Relaxed structures: Fm-3m RbF(100) on P21 Te2O5(100)

7 cells of RbF(100) on 3 of Te2O5(100), with [01-3] along [011]; the film is strained by +4.0% and −2.4% in the plane and +0.0% along its normal. The learned potential PET-MAD placed the film on the substrate, for up to three pairs of terminations. DFT then relaxed up to 6 Å on each side of the interface, with the rest of the substrate held and the rest of the film rigid, and the same atoms of each slab alone.

The interface (49 F, 120 O, 49 Rb and 48 Te atoms), relaxed in r2SCAN+rVV10:
266
Lattice="4.6808 7.9026 0 -9.3615 7.9026 0 0 0 56" pbc="T T F"
O -2.385 4.751 7.617
O 2.295 4.751 7.617
O -2.385 12.654 7.617
O 0.811 2.86 8.88
O -3.87 10.763 8.88
O 0.811 10.763 8.88
Te -2.836 4.409 9.308
Te 1.845 4.409 9.308
Te -2.835 12.311 9.308
Te -0.061 1.364 9.914
O -6.616 6.081 9.85
O -1.935 6.081 9.85
O 2.746 6.081 9.85
Te -4.742 9.267 9.914
Te -0.061 9.267 9.914
O -7.768 8.374 10.018
O -3.087 8.374 10.018
O 1.593 8.374 10.018
O -1.648 3.404 10.444
O -6.329 11.306 10.444
O -1.648 11.306 10.444
O -4.064 5 10.724
O 0.617 5 10.724
O -4.064 12.902 10.724
Te -7.077 7.048 11.44
Te -2.396 7.048 11.44
Te 2.284 7.048 11.44
O -5.451 7.997 11.443
O -0.77 7.997 11.443
O 3.911 7.997 11.443
O 0.459 2.379 11.491
O -4.222 10.282 11.491
O 0.459 10.282 11.491
Te -0.511 3.946 12
Te -5.192 11.849 12
Te -0.511 11.849 12
O -6.063 5.524 12.462
O -1.383 5.524 12.462
O -6.063 13.427 12.462
O -1.602 2.778 13.088
O -6.283 10.681 13.088
O -1.602 10.681 13.088
O -3.925 4.254 13.409
O 0.756 4.254 13.409
O -3.925 12.156 13.409
O -8.377 9.383 14.086
O -3.696 9.383 14.086
O 0.985 9.383 14.086
Te -2.845 3.074 14.525
Te -7.526 10.977 14.525
Te -2.845 10.977 14.525
O -1.902 4.661 15.027
O -6.583 12.563 15.027
O -1.902 12.563 15.027
Te -4.672 7.883 15.111
Te 0.009 7.883 15.111
Te -4.672 15.786 15.111
O -7.709 6.994 15.196
O -3.029 6.994 15.196
O 1.652 6.994 15.196
O -1.616 2.071 15.667
O -6.297 9.974 15.667
O -1.616 9.974 15.667
O -3.957 3.552 16.056
O 0.724 3.552 16.056
O -3.957 11.454 16.056
O -5.369 6.532 16.527
O -0.688 6.532 16.527
O -5.369 14.434 16.527
Te -2.331 5.642 16.612
Te 2.35 5.642 16.612
Te -2.331 13.545 16.612
O 0.438 0.962 16.696
O -4.243 8.865 16.696
O 0.438 8.865 16.696
Te -0.505 2.549 17.197
Te -5.186 10.452 17.197
Te -0.505 10.452 17.197
O -1.356 4.142 17.636
O -6.036 12.045 17.636
O -1.356 12.045 17.636
O -1.63 1.407 18.263
O -6.311 9.309 18.263
O -1.63 9.309 18.263
O 0.71 2.811 18.643
O -3.97 10.713 18.643
O 0.71 10.713 18.643
O -8.377 7.978 19.27
O -3.696 7.978 19.27
O 0.985 7.978 19.27
Te -7.526 9.571 19.709
Te -2.845 9.571 19.709
Te 1.836 9.571 19.709
O -1.902 3.255 20.21
O -6.583 11.158 20.21
O -1.902 11.158 20.21
Te -4.672 6.478 20.294
Te 0.009 6.478 20.294
Te -4.672 14.38 20.294
O -3.029 5.588 20.379
O 1.652 5.588 20.379
O -3.029 13.491 20.379
O -6.297 8.568 20.85
O -1.616 8.568 20.85
O 3.064 8.568 20.85
O 0.724 2.146 21.239
O -3.957 10.049 21.239
O 0.724 10.049 21.239
O -5.369 5.126 21.71
O -0.688 5.126 21.71
O -5.369 13.029 21.71
Te -2.331 4.237 21.796
Te 2.349 4.237 21.796
Te -2.331 12.139 21.796
O -4.242 7.459 21.879
O 0.438 7.459 21.879
O -4.243 15.362 21.879
Te -0.505 1.143 22.381
Te -5.186 9.046 22.381
Te -0.505 9.046 22.381
O -1.356 2.736 22.82
O -6.036 10.639 22.82
O -1.356 10.639 22.82
O -6.289 7.885 23.475
O -1.611 7.892 23.484
O 3.075 7.892 23.484
O 0.722 1.433 23.821
O -3.971 9.324 23.837
O 0.717 9.329 23.829
O -3.736 6.606 24.462
O 0.956 6.61 24.454
O -3.737 14.522 24.456
Te -7.53 8.185 24.897
Te -2.856 8.172 24.914
Te 1.829 8.179 24.909
O -1.907 1.851 25.407
O -6.577 9.75 25.401
O -1.917 9.75 25.41
O -3.055 4.167 25.49
O 1.63 4.165 25.466
Te -4.704 5.057 25.476
Te -0.014 5.06 25.457
O -3.045 12.085 25.499
Te -4.696 12.965 25.462
O -6.413 7.134 26.155
O -1.714 7.126 26.154
O 2.966 7.142 26.163
O -8.668 8.728 26.438
O -3.985 8.69 26.479
O 0.693 8.703 26.457
O -0.694 3.702 26.861
O -5.367 11.607 26.853
O -0.69 11.595 26.869
Te -2.364 2.865 26.989
O 0.397 6.021 27.049
Te -7.038 10.77 26.983
Te -2.361 10.755 27.002
O -4.3 6.024 27.067
O -4.309 13.938 27.057
Te -5.2 7.696 27.592
Te -0.488 7.694 27.587
Te 4.209 7.727 27.572
O -1.544 1.325 28.012
O -1.532 9.229 28.009
O -6.21 9.255 28.002
O -4.553 15.367 29.224
O -4.819 7.388 29.308
O 0.006 7.376 29.278
Rb -7.241 8.642 31.437
F -6.569 11.524 31.436
Rb 0.129 4.215 31.546
F -2.546 4.699 31.473
Rb -5.198 5.339 31.538
Rb -1.886 7.589 31.548
Rb 1.459 9.782 31.523
F -1.215 10.435 31.532
Rb 3.502 6.456 31.608
Rb -3.897 10.967 31.584
F -3.198 13.73 31.625
F -0.529 1.454 31.66
F 0.819 7.004 31.706
F -4.528 8.193 31.752
F 0.135 4.198 34.324
Rb -2.539 4.739 34.305
F -5.205 5.301 34.328
F -1.874 7.564 34.325
F -7.228 8.706 34.298
F 1.46 9.834 34.311
Rb -1.212 10.396 34.326
F -3.888 10.974 34.335
Rb -6.567 11.5 34.3
Rb -0.535 1.369 34.364
F 3.48 6.423 34.352
Rb 0.804 7.013 34.405
Rb -4.558 8.134 34.413
Rb -3.194 13.796 34.365
F -0.537 1.361 37.137
Rb 0.132 4.183 37.137
F -2.542 4.747 37.137
Rb -5.217 5.312 37.137
Rb 3.476 6.441 37.137
F 0.801 7.005 37.137
Rb -1.874 7.57 37.137
F -4.549 8.134 37.137
Rb -7.223 8.699 37.137
Rb 1.47 9.828 37.137
F -1.205 10.392 37.137
Rb -3.88 10.957 37.137
F -6.555 11.521 37.137
F -3.211 13.779 37.137
Rb -0.537 1.361 39.931
F 0.132 4.183 39.931
Rb -2.542 4.747 39.931
F -5.217 5.312 39.931
F 3.476 6.441 39.931
Rb 0.801 7.005 39.931
F -1.874 7.57 39.931
Rb -4.549 8.134 39.931
F -7.223 8.699 39.931
F 1.47 9.828 39.931
Rb -1.205 10.392 39.931
F -3.88 10.957 39.931
Rb -6.555 11.521 39.931
Rb -3.211 13.779 39.931
F -0.537 1.361 42.726
Rb 0.132 4.183 42.726
F -2.542 4.747 42.726
Rb -5.217 5.312 42.726
Rb 3.476 6.441 42.726
F 0.801 7.005 42.726
Rb -1.874 7.57 42.726
F -4.549 8.134 42.726
Rb -7.223 8.699 42.726
Rb 1.47 9.828 42.726
F -1.205 10.392 42.726
Rb -3.88 10.957 42.726
F -6.555 11.521 42.726
F -3.211 13.779 42.726
Rb -0.527 1.37 45.518
F 0.132 4.182 45.548
Rb -2.533 4.757 45.518
F -5.218 5.311 45.548
F 3.475 6.44 45.548
Rb 0.81 7.015 45.518
F -1.874 7.569 45.548
Rb -4.539 8.144 45.518
F -7.224 8.698 45.548
F 1.469 9.827 45.548
Rb -1.196 10.402 45.518
F -3.88 10.956 45.548
Rb -6.545 11.531 45.518
Rb -3.202 13.789 45.518
F -0.539 1.359 48.265
Rb 0.132 4.184 48.318
F -2.545 4.746 48.265
Rb -5.218 5.313 48.318
Rb 3.475 6.442 48.318
F 0.798 7.003 48.265
Rb -1.874 7.571 48.318
F -4.551 8.133 48.265
Rb -7.224 8.7 48.318
Rb 1.469 9.829 48.318
F -1.208 10.39 48.265
Rb -3.88 10.958 48.318
F -6.557 11.519 48.265
F -3.214 13.777 48.265

The strained slab of Fm-3m RbF(100) alone (49 F and 49 Rb atoms), relaxed in r2SCAN+rVV10:
98
Lattice="4.6808 7.9026 0 -9.3615 7.9026 0 0 0 30.24" pbc="T T F"
Rb 0.13 4.182 6.732
Rb -5.22 5.311 6.732
Rb 3.473 6.44 6.732
Rb -1.876 7.569 6.732
Rb -7.226 8.698 6.732
Rb 1.467 9.827 6.732
Rb -3.882 10.956 6.732
F -0.54 1.359 6.786
F -2.547 4.746 6.786
F 0.797 7.004 6.786
F -4.553 8.133 6.786
F -1.209 10.39 6.786
F -6.559 11.519 6.786
F -3.215 13.777 6.786
Rb -0.538 1.359 9.538
F 0.128 4.181 9.507
Rb -2.544 4.746 9.538
F -5.221 5.31 9.507
F 3.472 6.439 9.507
Rb 0.799 7.004 9.538
F -1.878 7.568 9.507
Rb -4.55 8.133 9.538
F -7.227 8.697 9.507
F 1.466 9.826 9.507
Rb -1.207 10.391 9.538
F -3.884 10.955 9.507
Rb -6.556 11.52 9.538
Rb -3.213 13.777 9.538
F -0.538 1.358 12.327
Rb 0.131 4.18 12.327
F -2.544 4.744 12.327
Rb -5.218 5.309 12.327
Rb 3.474 6.438 12.327
F 0.8 7.002 12.327
Rb -1.875 7.567 12.327
F -4.55 8.131 12.327
Rb -7.224 8.696 12.327
Rb 1.468 9.825 12.327
F -1.206 10.389 12.327
Rb -3.881 10.954 12.327
F -6.556 11.518 12.327
F -3.212 13.776 12.327
Rb -0.538 1.358 15.122
F 0.131 4.18 15.122
Rb -2.544 4.744 15.122
F -5.218 5.309 15.122
F 3.474 6.438 15.122
Rb 0.8 7.002 15.122
F -1.875 7.567 15.122
Rb -4.55 8.131 15.122
F -7.224 8.696 15.122
F 1.468 9.825 15.122
Rb -1.206 10.389 15.122
F -3.881 10.954 15.122
Rb -6.556 11.518 15.122
Rb -3.212 13.776 15.122
F -0.538 1.358 17.916
Rb 0.131 4.18 17.916
F -2.544 4.744 17.916
Rb -5.218 5.309 17.916
Rb 3.474 6.438 17.916
F 0.8 7.002 17.916
Rb -1.875 7.567 17.916
F -4.55 8.131 17.916
Rb -7.224 8.696 17.916
Rb 1.468 9.825 17.916
F -1.206 10.389 17.916
Rb -3.881 10.954 17.916
F -6.556 11.518 17.916
F -3.212 13.776 17.916
Rb -0.528 1.367 20.708
F 0.131 4.179 20.739
Rb -2.534 4.754 20.708
F -5.219 5.308 20.739
F 3.474 6.437 20.739
Rb 0.809 7.012 20.708
F -1.875 7.566 20.739
Rb -4.54 8.141 20.708
F -7.225 8.695 20.739
F 1.468 9.824 20.739
Rb -1.197 10.399 20.708
F -3.881 10.953 20.739
Rb -6.546 11.528 20.708
Rb -3.203 13.786 20.708
F -0.54 1.356 23.455
Rb 0.131 4.181 23.508
F -2.546 4.743 23.455
Rb -5.219 5.311 23.508
Rb 3.474 6.439 23.508
F 0.797 7.001 23.455
Rb -1.875 7.568 23.508
F -4.552 8.13 23.455
Rb -7.225 8.697 23.508
Rb 1.468 9.826 23.508
F -1.209 10.387 23.455
Rb -3.881 10.955 23.508
F -6.558 11.516 23.455
F -3.215 13.774 23.455

The interface (49 F, 120 O, 49 Rb and 48 Te atoms), relaxed in r2SCAN+rVV10:
266
Lattice="4.6808 7.9026 0 -9.3615 7.9026 0 0 0 53.76" pbc="T T F"
O -2.977 5.208 6.538
O 1.704 5.208 6.538
O -2.977 13.111 6.538
O 0.928 2.917 7.73
O -3.753 10.819 7.73
O 0.927 10.819 7.73
Te -2.884 4.562 8.197
Te 1.797 4.562 8.197
Te -2.884 12.464 8.197
Te 0.091 1.402 8.751
O -6.532 6.149 8.754
O -1.852 6.149 8.754
O 2.829 6.149 8.754
Te -4.59 9.305 8.751
Te 0.091 9.305 8.751
O -7.582 8.504 8.918
O -2.901 8.504 8.918
O 1.78 8.504 8.918
O -1.59 3.527 9.22
O -6.271 11.43 9.22
O -1.591 11.43 9.22
O -4.031 5.089 9.659
O 0.65 5.089 9.659
O -4.031 12.991 9.659
O 0.486 2.457 10.333
Te -6.937 7.148 10.336
Te -2.256 7.148 10.336
Te 2.425 7.148 10.336
O -5.264 8.008 10.292
O -0.583 8.008 10.292
O 4.097 8.008 10.292
O -4.194 10.359 10.333
O 0.486 10.359 10.333
Te -0.515 3.996 10.851
Te -5.196 11.899 10.851
Te -0.515 11.899 10.851
O -6.058 5.565 11.363
O -1.377 5.565 11.363
O -6.058 13.467 11.363
O -1.627 2.798 11.891
O -6.308 10.7 11.891
O -1.627 10.7 11.891
O -3.948 4.26 12.284
O 0.733 4.26 12.284
O -3.948 12.162 12.284
O -8.377 9.383 12.925
O -3.696 9.383 12.925
O 0.985 9.383 12.925
Te -2.845 3.074 13.364
Te -7.526 10.977 13.364
Te -2.845 10.977 13.364
O -1.902 4.661 13.865
Te -4.672 7.883 13.949
Te 0.009 7.883 13.949
O -6.583 12.563 13.865
O -1.902 12.563 13.865
Te -4.672 15.786 13.949
O -7.709 6.994 14.034
O -3.029 6.994 14.034
O 1.652 6.994 14.034
O -1.616 2.071 14.505
O -6.297 9.974 14.505
O -1.616 9.974 14.505
O -3.957 3.552 14.894
O 0.724 3.552 14.894
O -3.957 11.454 14.894
O -5.369 6.532 15.365
O -0.688 6.532 15.365
O -5.369 14.434 15.365
O 0.438 0.962 15.534
Te -2.331 5.642 15.45
Te 2.35 5.642 15.45
O -4.243 8.865 15.534
O 0.438 8.865 15.534
Te -2.331 13.545 15.45
Te -0.505 2.549 16.036
Te -5.186 10.452 16.036
Te -0.505 10.452 16.036
O -1.356 4.142 16.474
O -6.036 12.045 16.474
O -1.356 12.045 16.474
O -1.63 1.407 17.101
O -6.311 9.309 17.101
O -1.63 9.309 17.101
O 0.71 2.811 17.482
O -3.97 10.713 17.482
O 0.71 10.713 17.482
O -8.377 7.978 18.108
O -3.696 7.978 18.108
O 0.985 7.978 18.108
Te -7.526 9.571 18.547
Te -2.845 9.571 18.547
Te 1.836 9.571 18.547
O -1.902 3.255 19.048
O -6.583 11.158 19.048
O -1.902 11.158 19.048
Te -4.672 6.478 19.132
Te 0.009 6.478 19.132
Te -4.672 14.38 19.132
O -3.029 5.588 19.218
O 1.652 5.588 19.218
O -3.029 13.491 19.218
O -6.297 8.568 19.688
O -1.616 8.568 19.688
O 3.064 8.568 19.688
O 0.724 2.146 20.078
O -3.957 10.049 20.078
O 0.724 10.049 20.078
O -5.369 5.126 20.548
O -0.688 5.126 20.548
O -5.369 13.029 20.548
Te -2.331 4.237 20.634
Te 2.349 4.237 20.634
Te -2.331 12.139 20.634
O -4.242 7.459 20.718
O 0.438 7.459 20.718
O -4.243 15.362 20.718
Te -0.505 1.143 21.219
Te -5.186 9.046 21.219
Te -0.505 9.046 21.219
O -1.356 2.736 21.658
O -6.036 10.639 21.658
O -1.356 10.639 21.658
O -6.286 7.887 22.316
O -1.61 7.88 22.307
O 3.07 7.888 22.317
O 0.72 1.423 22.665
O -3.958 9.334 22.66
O 0.71 9.317 22.676
O -3.74 6.613 23.288
O 0.949 6.595 23.289
O -3.719 14.505 23.287
Te -7.529 8.173 23.741
Te -2.85 8.177 23.729
Te 1.827 8.16 23.748
O -1.914 1.836 24.242
O -6.576 9.742 24.238
O -1.89 9.737 24.237
O -3.027 4.18 24.335
O 1.644 4.159 24.312
Te -4.685 5.049 24.295
Te -0.01 5.039 24.295
O -3.029 12.064 24.308
Te -4.678 12.949 24.289
O -6.393 7.132 24.994
O -1.731 7.116 24.98
O 2.976 7.117 24.984
O -8.663 8.7 25.286
O -3.981 8.717 25.273
O 0.701 8.673 25.315
O -0.672 3.673 25.692
O -5.356 11.588 25.688
O -0.664 11.584 25.682
Te -2.347 2.844 25.832
Te -7.032 10.761 25.816
Te -2.339 10.755 25.822
O -4.307 6.024 25.891
O 0.387 6.007 25.886
O -4.278 13.915 25.881
Te -5.152 7.717 26.403
Te -0.518 7.671 26.414
Te 4.205 7.688 26.417
O -1.528 1.312 26.842
O -6.224 9.219 26.841
O -1.518 9.234 26.833
O -0.16 7.339 28.129
O -4.55 7.464 28.055
O -4.627 15.283 28.097
F 2.268 4.617 30.316
Rb -2.424 8.546 30.269
Rb -7.769 9.681 30.346
F -1.755 11.429 30.268
F -1.077 2.441 30.379
Rb -0.387 5.248 30.37
Rb -5.725 6.351 30.445
Rb 2.93 7.495 30.409
Rb 0.918 10.856 30.422
Rb -4.42 12.018 30.384
F -3.067 5.721 30.454
F -5.073 9.265 30.505
F -3.724 14.811 30.522
F 0.286 8.091 30.584
Rb 2.276 4.639 33.14
F -2.411 8.606 33.13
F -7.764 9.736 33.142
Rb -1.75 11.4 33.13
Rb -1.073 2.401 33.161
F -0.388 5.206 33.164
Rb -3.059 5.793 33.193
F -5.746 6.322 33.188
F 2.945 7.468 33.172
Rb 0.259 8.035 33.243
Rb -5.079 9.174 33.198
F 0.929 10.873 33.171
F -4.407 12.008 33.16
Rb -3.738 14.819 33.229
F -1.069 2.393 35.969
F 2.275 4.651 35.969
Rb -0.4 5.215 35.969
F -3.075 5.78 35.969
Rb -5.75 6.344 35.969
Rb 2.943 7.473 35.969
F 0.268 8.038 35.969
Rb -2.406 8.602 35.969
F -5.081 9.167 35.969
Rb -7.756 9.731 35.969
Rb 0.937 10.86 35.969
F -1.738 11.425 35.969
Rb -4.412 11.989 35.969
F -3.744 14.811 35.969
Rb -1.069 2.393 38.764
Rb 2.275 4.651 38.764
F -0.4 5.215 38.764
Rb -3.075 5.78 38.764
F -5.75 6.344 38.764
F 2.943 7.473 38.764
Rb 0.268 8.038 38.764
F -2.406 8.602 38.764
Rb -5.081 9.167 38.764
F -7.756 9.731 38.764
F 0.937 10.86 38.764
Rb -1.738 11.425 38.764
F -4.412 11.989 38.764
Rb -3.744 14.811 38.764
F -1.069 2.393 41.558
F 2.275 4.651 41.558
Rb -0.4 5.215 41.558
F -3.075 5.78 41.558
Rb -5.75 6.344 41.558
Rb 2.943 7.473 41.558
F 0.268 8.038 41.558
Rb -2.406 8.602 41.558
F -5.081 9.167 41.558
Rb -7.756 9.731 41.558
Rb 0.937 10.86 41.558
F -1.738 11.425 41.558
Rb -4.412 11.989 41.558
F -3.744 14.811 41.558
Rb -1.06 2.403 44.35
Rb 2.284 4.661 44.35
F -0.401 5.214 44.381
Rb -3.066 5.79 44.35
F -5.75 6.343 44.381
F 2.943 7.472 44.381
Rb 0.278 8.048 44.35
F -2.407 8.601 44.381
Rb -5.072 9.177 44.35
F -7.756 9.73 44.381
F 0.937 10.859 44.381
Rb -1.728 11.434 44.35
F -4.413 11.988 44.381
Rb -3.734 14.821 44.35
F -1.071 2.391 47.097
F 2.272 4.649 47.097
F -3.077 5.778 47.097
F 0.266 8.036 47.097
F -5.083 9.165 47.097
F -1.74 11.423 47.097
F -3.746 14.81 47.097
Rb -0.401 5.217 47.15
Rb -5.75 6.346 47.15
Rb 2.943 7.475 47.15
Rb -2.407 8.604 47.15
Rb -7.756 9.733 47.15
Rb 0.937 10.862 47.15
Rb -4.413 11.991 47.15
